Relaxed surfaces of Ba9Ge3N10 (P63/m)

Miller indices refer to the conventional cell with roughly a = 8.0 Å, c = 17.2 Å. A slab's termination, or an adsorbate's site, needn't be the most stable one. Unless it was free, the lattice is the bulk crystal's, which may come from another functional.

A (0001) slab (36 Ba, 12 Ge and 40 N atoms), relaxed in r2SCAN:
88
Lattice="8.0283 0 0 0 13.9053 0 0 0 33.023" pbc="T T F"
N 7.203 3.064 9.345
Ba 4.907 4.452 9.294
Ge 0.016 4.671 9.294
N 6.972 6.181 9.388
Ba 1.384 7.497 9.357
Ba 5.678 8.855 9.386
Ge 4.055 11.475 9.375
N 5.889 11.479 9.378
Ba 5.807 0.416 9.475
Ba 1.588 1.617 9.504
N 1.813 4.891 9.508
N 3.226 9.835 9.563
Ba 0.714 11.678 9.555
N 3.159 13.023 9.56
N 0.03 13.889 10.727
N 4.777 4.075 11.948
N 1.081 7.706 12.033
Ba 7.326 2.333 12.124
Ge 4.05 2.395 12.15
N 6.173 8.897 12.083
N 5.062 0.909 12.19
N 2.24 2.243 12.202
Ba 2.262 4.96 12.245
Ge 7.978 9.155 12.178
Ba 6.339 12.075 12.162
Ba 2.461 13.428 12.205
Ba 6.664 6.269 12.257
Ba 3.126 9.484 12.302
N 0.694 10.796 12.274
N 7.186 3.002 14.984
Ge 0 4.604 15.012
N 1.809 4.677 15.026
N 7.077 6.144 14.993
N 3.178 10.014 15.028
Ge 4.023 11.616 15.007
N 5.831 11.695 14.967
N 3.036 13.137 15.024
Ba 5.659 0.589 15.19
Ba 1.677 1.763 15.206
Ba 5.688 8.669 15.22
Ba 0.669 11.573 15.217
Ba 4.674 4.651 15.251
Ba 1.694 7.516 15.257
N 4.026 6.942 16.407
N 8.016 0.011 16.616
Ba 7.368 2.302 17.772
Ba 2.337 5.189 17.817
Ba 6.384 6.364 17.833
Ba 3.345 9.285 17.806
Ba 6.354 12.189 17.803
Ba 2.32 13.342 17.766
N 4.965 0.809 18.03
N 2.205 2.276 17.997
Ge 4.015 2.349 18.011
N 4.856 3.951 18.039
N 0.978 7.721 17.999
Ge 8.019 9.242 18.016
N 0.836 10.844 17.995
N 6.211 9.163 18.056
N 3.32 10.062 20.749
Ba 0.888 11.374 20.721
Ba 5.379 0.684 20.766
Ba 1.752 1.993 20.778
N 1.775 4.71 20.821
N 6.98 6.043 20.833
Ba 1.553 7.43 20.818
Ge 4.064 11.703 20.845
Ba 4.716 4.62 20.899
Ge 7.993 4.558 20.873
Ba 5.704 8.783 20.861
N 5.869 11.961 20.94
N 2.933 13.152 20.99
N 7.266 2.878 21.075
N 3.985 6.969 22.296
N 2.201 2.062 23.515
Ba 2.426 5.336 23.519
Ba 6.236 6.537 23.548
N 0.855 7.835 23.463
Ba 3.3 9.18 23.468
N 0.788 11.023 23.46
N 5.07 0.771 23.635
N 6.154 9.379 23.645
Ge 7.987 9.383 23.648
Ba 6.364 12.003 23.637
Ge 3.998 2.282 23.729
Ba 7.135 2.501 23.729
N 4.839 3.889 23.678
Ba 2.63 13.361 23.666

A (0001) slab (18 Ba, 6 Ge and 20 N atoms), relaxed in r2SCAN with the first 15 atoms held:
44
Lattice="8.0283 0 0 -4.0141 6.9527 0 0 0 30.2559" pbc="T T F"
N 0 0 12.206
Ba 5.692 0.574 13.498
Ba 1.665 1.736 13.498
Ba 4.685 4.643 13.498
N -0.85 3.036 13.744
Ge 0 4.635 13.722
N 1.809 4.698 13.744
N -0.959 6.171 13.744
N 5.133 0.871 16.511
N 2.202 2.071 16.511
Ge 4.014 2.318 16.511
Ba -0.891 2.578 16.511
N 4.707 4.01 16.511
Ba 2.227 4.892 16.511
Ba -1.336 6.435 16.511
Ba 5.415 0.453 7.943
Ba 1.699 2.037 7.943
Ba 4.928 4.463 7.943
Ge 0 4.635 7.93
N -0.764 2.971 7.995
N 1.823 4.806 7.995
N -1.059 6.128 7.995
N 5.015 0.807 10.554
N 2.205 2.206 10.554
Ge 4.014 2.318 10.585
N 4.822 3.94 10.554
Ba -0.672 2.32 10.927
Ba 2.341 5.21 10.927
Ba -1.669 6.375 10.927
N -0.808 3.012 19.244
N 1.809 4.747 19.244
N -1.001 6.146 19.244
Ge 0 4.635 19.299
Ba 5.658 0.568 19.531
Ba 1.677 1.769 19.531
Ba 4.708 4.616 19.531
N 0 0 20.876
N 4.899 0.729 22.168
Ba -0.706 2.23 22.166
N 2.196 2.345 22.168
N 4.947 3.878 22.168
Ba 2.436 5.226 22.166
Ba -1.73 6.449 22.166
Ge 4.014 2.318 22.298
